Relaxed structures from a DFT study of C on N's site next to interstitial H in Si3N4 (P63/m)

They can include metastable forms, forms that only their symmetry keeps from distorting, and reference structures, such as a clean host or a free molecule. Many lattices were held, and may come from another functional. Learned potentials proposed many of the starting structures, and made any amorphous part.

A supercell with the defect (1 C, 1 H, 47 N and 36 Si atoms), relaxed in r2SCAN:
85
Lattice="3.8027 -6.5865 -5.8122 3.8027 6.5865 -5.8122 7.6055 0 5.8122" pbc="T T T"
N 6.244 -1.944 -9.475
N 9.998 -0.207 -9.448
N 6.586 2.17 -9.45
Si 5.375 -1.494 -8.041
Si 10.045 -1.162 -7.997
Si 7.39 2.665 -7.993
Si 7.901 -2.752 -6.537
C 6.365 -1.783 -6.539
H 6.938 -0.836 -6.539
N 9.992 -0.214 -6.54
Si 5.154 1.157 -6.539
Si 9.815 1.514 -6.541
N 6.581 2.153 -6.541
N 5.188 -4.602 -5.091
Si 3.592 -3.913 -5.087
N 3.796 -2.199 -5.073
N 8.686 -2.23 -5.068
N 11.43 -2.194 -5.092
Si 13.014 -1.506 -5.106
Si 10.046 -1.162 -5.082
N 5.162 0.228 -5.064
N 12.808 0.215 -5.097
N 8.974 1.962 -5.09
Si 7.387 2.663 -5.087
N 4.826 4.402 -5.089
N 7.603 4.381 -5.083
Si 6.223 5.423 -5.085
Si 5.376 -1.498 -5.037
Si 6.017 -5.067 -3.633
N 7.608 -4.394 -3.633
N 10.399 -4.421 -3.632
Si 7.823 -2.677 -3.631
N 6.237 -1.966 -3.603
N 2.388 -0.204 -3.627
N 9.995 -0.207 -3.634
Si 5.172 1.166 -3.618
Si 12.774 1.169 -3.647
Si 9.811 1.518 -3.635
N 3.794 2.206 -3.618
N 6.588 2.167 -3.63
N 11.397 2.206 -3.65
Si 4.018 3.917 -3.63
N 10.037 4.616 -3.63
N 5.174 -4.624 -2.182
Si 11.199 -3.913 -2.18
N 3.802 -2.204 -2.172
N 8.624 -2.178 -2.173
N 11.403 -2.199 -2.191
Si 5.396 -1.528 -2.162
Si 2.422 -1.162 -2.18
Si 10.023 -1.155 -2.179
N 5.215 0.196 -2.175
N 12.765 0.231 -2.201
N 8.977 1.965 -2.181
Si 7.396 2.675 -2.181
N 4.883 4.36 -2.194
N 7.623 4.39 -2.178
Si 9.207 5.072 -2.183
Si 8.985 -5.426 -0.734
N 7.602 -4.391 -0.733
N 10.391 -4.411 -0.728
Si 7.815 -2.676 -0.724
N 6.229 -1.978 -0.713
N 2.385 -0.218 -0.726
N 9.997 -0.205 -0.725
Si 5.205 1.126 -0.72
Si 2.216 1.503 -0.725
Si 9.809 1.519 -0.726
N 3.818 2.147 -0.721
N 6.591 2.171 -0.724
N 11.394 2.206 -0.728
Si 11.621 3.915 -0.729
N 10.047 4.632 -0.738
N 8.625 -2.175 0.726
Si 5.393 -1.532 0.735
Si 10.024 -1.152 0.728
N 5.221 0.192 0.735
N 8.981 1.968 0.729
Si 7.399 2.678 0.729
Si 7.816 -2.672 2.177
Si 5.188 1.153 2.179
Si 9.816 1.523 2.183
N 8.629 -2.185 3.629
N 5.21 0.208 3.63
N 8.991 1.986 3.642

A supercell with the defect (1 C, 1 H, 47 N and 36 Si atoms), relaxed in HSE06:
85
Lattice="3.8027 -6.5865 -5.8122 3.8027 6.5865 -5.8122 7.6055 0 5.8122" pbc="T T T"
N 6.243 -1.947 -9.476
N 6.585 2.17 -9.45
N 9.999 -0.206 -9.449
Si 5.375 -1.496 -8.042
Si 10.047 -1.161 -7.998
Si 7.388 2.666 -7.993
Si 7.903 -2.752 -6.536
C 6.366 -1.781 -6.539
H 6.939 -0.835 -6.539
N 9.994 -0.213 -6.541
Si 5.154 1.155 -6.538
Si 9.815 1.515 -6.54
N 6.58 2.154 -6.541
N 5.187 -4.603 -5.09
Si 3.591 -3.913 -5.087
N 3.796 -2.199 -5.073
N 8.686 -2.228 -5.067
N 11.43 -2.194 -5.094
Si 13.014 -1.508 -5.107
Si 10.047 -1.161 -5.083
N 5.163 0.227 -5.063
N 12.809 0.214 -5.096
N 8.974 1.963 -5.089
Si 7.386 2.664 -5.087
N 4.826 4.402 -5.088
N 7.603 4.381 -5.083
Si 6.224 5.423 -5.085
Si 5.375 -1.499 -5.036
Si 6.017 -5.066 -3.633
N 7.608 -4.394 -3.633
N 10.398 -4.42 -3.633
Si 7.824 -2.677 -3.63
N 6.237 -1.967 -3.603
N 2.389 -0.204 -3.628
N 9.997 -0.206 -3.635
Si 5.171 1.165 -3.617
Si 12.774 1.168 -3.646
Si 9.811 1.52 -3.635
N 3.794 2.205 -3.616
N 6.587 2.168 -3.631
N 11.397 2.206 -3.65
Si 4.018 3.917 -3.629
N 10.037 4.615 -3.632
N 5.173 -4.623 -2.181
Si 11.197 -3.912 -2.181
N 3.802 -2.204 -2.172
N 8.625 -2.177 -2.172
N 11.402 -2.199 -2.193
Si 5.396 -1.529 -2.162
Si 2.423 -1.161 -2.181
Si 10.024 -1.154 -2.18
N 5.215 0.195 -2.174
N 12.767 0.229 -2.201
N 8.977 1.966 -2.18
Si 7.394 2.676 -2.182
N 4.883 4.361 -2.193
N 7.624 4.39 -2.179
Si 9.208 5.07 -2.184
Si 8.984 -5.427 -0.733
N 7.602 -4.391 -0.733
N 10.39 -4.41 -0.729
Si 7.817 -2.676 -0.723
N 6.229 -1.978 -0.714
N 2.385 -0.218 -0.727
N 9.998 -0.205 -0.727
Si 5.203 1.125 -0.719
Si 2.215 1.503 -0.724
Si 9.809 1.52 -0.726
N 3.818 2.147 -0.72
N 6.589 2.172 -0.725
N 11.394 2.205 -0.727
Si 11.622 3.914 -0.729
N 10.047 4.63 -0.74
N 8.625 -2.175 0.727
Si 5.392 -1.533 0.734
Si 10.025 -1.151 0.728
N 5.22 0.191 0.736
N 8.98 1.968 0.73
Si 7.398 2.679 0.728
Si 7.817 -2.672 2.177
Si 5.187 1.153 2.179
Si 9.816 1.524 2.184
N 8.63 -2.184 3.63
N 5.211 0.207 3.631
N 8.99 1.986 3.643

A supercell with the defect (1 C, 1 H, 47 N and 36 Si atoms), relaxed in PBEsol:
85
Lattice="3.8027 -6.5865 -5.8122 3.8027 6.5865 -5.8122 7.6055 0 5.8122" pbc="T T T"
N 6.255 -1.954 -9.475
N 10.001 -0.193 -9.448
N 6.572 2.164 -9.45
Si 5.384 -1.512 -8.039
Si 10.056 -1.148 -7.997
Si 7.372 2.666 -7.993
Si 7.919 -2.753 -6.537
C 6.382 -1.783 -6.539
H 6.95 -0.819 -6.539
N 9.994 -0.2 -6.54
Si 5.143 1.14 -6.539
Si 9.808 1.53 -6.541
N 6.567 2.146 -6.541
N 5.179 -4.588 -5.091
Si 3.575 -3.911 -5.086
N 3.796 -2.2 -5.073
N 8.704 -2.23 -5.067
N 11.431 -2.194 -5.092
Si 13.021 -1.522 -5.107
Si 10.057 -1.148 -5.081
N 5.153 0.213 -5.064
N 12.801 0.2 -5.097
N 8.964 1.974 -5.09
Si 7.37 2.665 -5.087
N 4.842 4.402 -5.089
N 7.602 4.38 -5.082
Si 6.233 5.436 -5.085
Si 5.384 -1.515 -5.039
N 11.396 2.205 -3.651
Si 6.011 -5.05 -3.634
N 7.608 -4.394 -3.634
N 10.386 -4.426 -3.631
Si 7.839 -2.679 -3.631
N 6.247 -1.977 -3.603
N 2.391 -0.19 -3.627
N 9.998 -0.193 -3.634
Si 5.161 1.152 -3.618
Si 12.763 1.155 -3.647
Si 9.804 1.534 -3.635
N 3.794 2.206 -3.617
N 6.574 2.162 -3.63
Si 4.034 3.915 -3.63
N 10.047 4.606 -3.63
N 5.164 -4.612 -2.182
Si 11.182 -3.911 -2.18
N 3.802 -2.205 -2.171
N 8.639 -2.176 -2.173
N 11.403 -2.2 -2.19
Si 5.402 -1.544 -2.161
Si 2.432 -1.149 -2.181
Si 10.034 -1.142 -2.179
N 5.209 0.181 -2.176
N 12.757 0.215 -2.201
N 8.966 1.977 -2.181
Si 7.378 2.678 -2.181
N 4.901 4.359 -2.194
N 7.624 4.39 -2.177
Si 9.214 5.057 -2.183
Si 8.974 -5.44 -0.734
N 7.601 -4.391 -0.734
N 10.377 -4.415 -0.728
Si 7.832 -2.678 -0.724
N 6.238 -1.989 -0.712
N 2.387 -0.205 -0.726
N 10.001 -0.192 -0.725
Si 5.193 1.113 -0.72
Si 2.208 1.518 -0.725
Si 9.802 1.535 -0.726
N 3.815 2.147 -0.721
N 6.574 2.17 -0.724
N 11.393 2.205 -0.728
Si 11.638 3.912 -0.73
N 10.058 4.622 -0.739
N 8.64 -2.173 0.726
Si 5.398 -1.547 0.735
Si 10.035 -1.139 0.729
N 5.215 0.178 0.735
N 8.97 1.98 0.729
Si 7.381 2.681 0.729
Si 7.832 -2.674 2.177
Si 5.177 1.141 2.178
Si 9.809 1.538 2.183
N 8.645 -2.184 3.628
N 5.204 0.194 3.63
N 8.983 2.001 3.642

A supercell with the defect (1 C, 1 H, 47 N and 36 Si atoms), relaxed in RPBE:
85
Lattice="3.8027 -6.5865 -5.8122 3.8027 6.5865 -5.8122 7.6055 0 5.8122" pbc="T T T"
N 6.256 -1.947 -9.474
N 9.996 -0.196 -9.448
N 6.576 2.162 -9.45
Si 5.384 -1.507 -8.038
Si 10.053 -1.15 -7.997
Si 7.375 2.665 -7.992
Si 7.916 -2.751 -6.537
C 6.385 -1.773 -6.539
H 6.952 -0.818 -6.538
N 9.99 -0.203 -6.54
Si 5.144 1.143 -6.539
Si 9.808 1.526 -6.541
N 6.57 2.144 -6.541
N 5.179 -4.593 -5.091
Si 3.578 -3.913 -5.086
N 3.798 -2.2 -5.075
N 8.701 -2.23 -5.067
N 11.431 -2.194 -5.092
Si 13.021 -1.518 -5.106
Si 10.054 -1.151 -5.082
N 5.154 0.216 -5.064
N 12.805 0.203 -5.096
N 8.964 1.969 -5.09
Si 7.373 2.663 -5.087
N 4.838 4.404 -5.089
N 7.603 4.38 -5.083
Si 6.23 5.434 -5.085
Si 5.385 -1.511 -5.04
N 11.395 2.206 -3.651
Si 6.011 -5.054 -3.633
N 7.608 -4.394 -3.633
N 10.39 -4.429 -3.631
Si 7.837 -2.678 -3.631
N 6.248 -1.971 -3.604
N 2.386 -0.193 -3.627
N 9.994 -0.196 -3.634
Si 5.163 1.154 -3.618
Si 12.765 1.157 -3.647
Si 9.803 1.53 -3.636
N 3.793 2.206 -3.617
N 6.578 2.159 -3.631
Si 4.032 3.916 -3.63
N 10.047 4.612 -3.631
N 5.164 -4.617 -2.182
Si 11.185 -3.913 -2.179
N 3.802 -2.205 -2.172
N 8.636 -2.174 -2.173
N 11.405 -2.2 -2.188
Si 5.402 -1.54 -2.162
Si 2.43 -1.151 -2.181
Si 10.032 -1.144 -2.179
N 5.213 0.184 -2.176
N 12.757 0.218 -2.201
N 8.966 1.971 -2.181
Si 7.38 2.676 -2.181
N 4.898 4.359 -2.194
N 7.624 4.39 -2.178
Si 9.214 5.06 -2.183
Si 8.976 -5.438 -0.734
N 7.601 -4.391 -0.734
N 10.382 -4.418 -0.728
Si 7.83 -2.676 -0.724
N 6.239 -1.984 -0.713
N 2.382 -0.207 -0.726
N 9.997 -0.194 -0.726
Si 5.195 1.115 -0.72
Si 2.207 1.514 -0.725
Si 9.802 1.531 -0.727
N 3.814 2.148 -0.721
N 6.579 2.166 -0.724
N 11.392 2.206 -0.728
Si 11.635 3.914 -0.729
N 10.059 4.629 -0.738
N 8.637 -2.171 0.726
Si 5.398 -1.544 0.735
Si 10.033 -1.141 0.728
N 5.218 0.18 0.735
N 8.97 1.974 0.729
Si 7.384 2.679 0.729
Si 7.83 -2.672 2.176
Si 5.18 1.142 2.179
Si 9.809 1.535 2.183
N 8.641 -2.182 3.628
N 5.208 0.196 3.63
N 8.983 1.996 3.643
